Relaxed structures: In0.4375Ga0.5625As/In0.75Al0.25As on In0.5Al0.5As(001)

Each layer is strained to the substrate's lattice, and an alloy is one quasirandom cell.

Bulk In0.75Al0.25As, strained in its (001) plane (4 Al, 16 As and 12 In atoms), relaxed in r2SCAN+rVV10:
32
Lattice="8.3099 0 0 0 8.3099 0 0 0 12.1674" pbc="T T T"
In 4.17 0.022 0.729
In 8.295 0.025 0.727
Al 4.171 4.135 0.737
In 8.296 4.133 0.732
As 2.189 4.142 2.19
As 6.122 4.153 2.214
As 2.087 0.008 2.282
As 6.223 0 2.307
In 2.141 2.099 3.826
In 6.171 2.1 3.83
In 2.142 6.208 3.83
In 6.175 6.208 3.833
As 0 2.088 5.297
As 8.304 6.223 5.322
As 4.156 2.078 5.507
As 4.171 6.23 5.53
Al 4.172 0.015 6.879
In 8.286 0.015 6.875
Al 4.173 4.139 6.874
In 8.286 4.14 6.874
As 2.182 0 8.301
As 2.175 4.154 8.275
As 6.118 0.1 8.392
As 6.128 4.056 8.368
In 2.125 2.093 9.864
Al 6.18 2.094 9.859
In 2.132 6.217 9.859
In 6.181 6.219 9.855
As 8.209 2.08 11.261
As 4.256 2.179 11.402
As 0.002 6.234 11.353
As 4.157 6.132 11.496

A superlattice of the two layers (5 Al, 48 As, 14 Ga and 29 In atoms), relaxed in r2SCAN:
96
Lattice="8.3099 0 0 0 8.3099 0 0 0 35.6671" pbc="T T T"
Ga 4.166 4.175 0.778
In 8.293 4.176 0.794
Ga 4.165 8.284 0.814
In 8.293 8.283 0.75
As 2.184 4.24 2.205
As 2.154 8.22 2.225
As 6.119 4.155 2.267
As 6.15 8.308 2.287
Ga 2.13 6.216 3.642
Ga 6.183 6.217 3.639
In 2.121 2.089 3.689
Ga 6.175 2.092 3.651
As 8.307 6.148 4.938
As 8.189 2.172 5.056
As 4.161 6.233 5.069
As 4.269 2.073 5.186
Ga 4.187 4.19 6.476
Ga 8.264 4.199 6.452
Ga 4.197 8.271 6.482
In 8.272 8.277 6.477
As 2.079 4.157 7.77
As 2.189 0.003 7.858
As 6.216 4.264 7.892
As 6.123 8.209 7.979
In 2.147 2.103 9.398
In 6.179 2.101 9.405
In 2.136 6.212 9.392
Ga 6.177 6.217 9.395
As 8.205 6.243 10.749
As 0.009 2.064 10.872
As 4.266 6.211 10.955
As 4.163 2.091 11.079
In 8.272 4.194 12.347
Ga 4.199 4.189 12.398
Ga 4.197 8.268 12.378
In 8.271 8.267 12.392
As 2.164 4.269 13.758
As 2.188 8.193 13.79
As 6.151 4.155 13.888
As 6.122 8.307 13.916
In 2.125 2.092 15.212
Ga 2.134 6.214 15.239
Ga 6.175 2.092 15.272
Ga 6.183 6.215 15.262
As 0.009 6.23 16.539
As 8.223 2.077 16.622
As 4.152 6.134 16.682
As 4.233 2.175 16.764
Al 4.168 4.176 18.18
In 8.301 4.18 18.175
In 4.163 8.286 18.175
In 8.298 8.284 18.168
As 2.19 4.171 19.633
As 6.122 4.184 19.648
As 2.085 8.296 19.728
As 6.223 8.29 19.742
In 2.141 2.101 21.242
In 6.173 2.104 21.237
In 2.143 6.21 21.297
In 6.176 6.213 21.292
As 8.309 2.091 22.713
As 8.303 6.223 22.774
As 4.16 2.08 22.923
As 4.174 6.232 22.982
Al 4.173 0.023 24.31
In 8.285 0.026 24.305
Al 4.173 4.134 24.305
In 8.284 4.132 24.307
As 2.183 0.003 25.727
As 2.176 4.151 25.702
As 6.118 0.102 25.819
As 6.127 4.053 25.795
In 2.126 2.092 27.288
Al 6.181 2.094 27.281
In 2.134 6.217 27.283
In 6.183 6.218 27.28
As 8.209 2.081 28.676
As 4.259 2.179 28.816
As 0.003 6.233 28.78
As 4.159 6.133 28.922
In 4.171 0.029 30.315
In 8.292 0.032 30.311
Al 4.173 4.127 30.32
In 8.295 4.126 30.319
As 2.192 4.122 31.768
As 6.119 4.133 31.798
As 2.085 0.023 31.861
As 6.223 0.017 31.893
In 2.141 2.097 33.432
In 6.171 2.099 33.447
In 2.145 6.206 33.374
In 6.177 6.207 33.384
As 0.005 2.097 34.913
As 0.001 6.206 34.851
As 4.151 2.07 35.124
As 4.168 6.235 35.063
